Relaxed crystal structures

Ba2BiSbO6 (C2/m), relaxed in PBE:
{"group": "I2/m", "cell": {"a": 6.154, "b": 6.097, "c": 8.615, "beta": 90.46}, "sites": [["Ba", "4i", 0.4949, 0, 0.2515], ["Sb", "2a", 0, 0, 0], ["Bi", "2c", 0, 0, 0.5], ["O", "4i", -0.065, 0, 0.231], ["O", "8j", 0.2297, 0.2345, 0.0354]]}
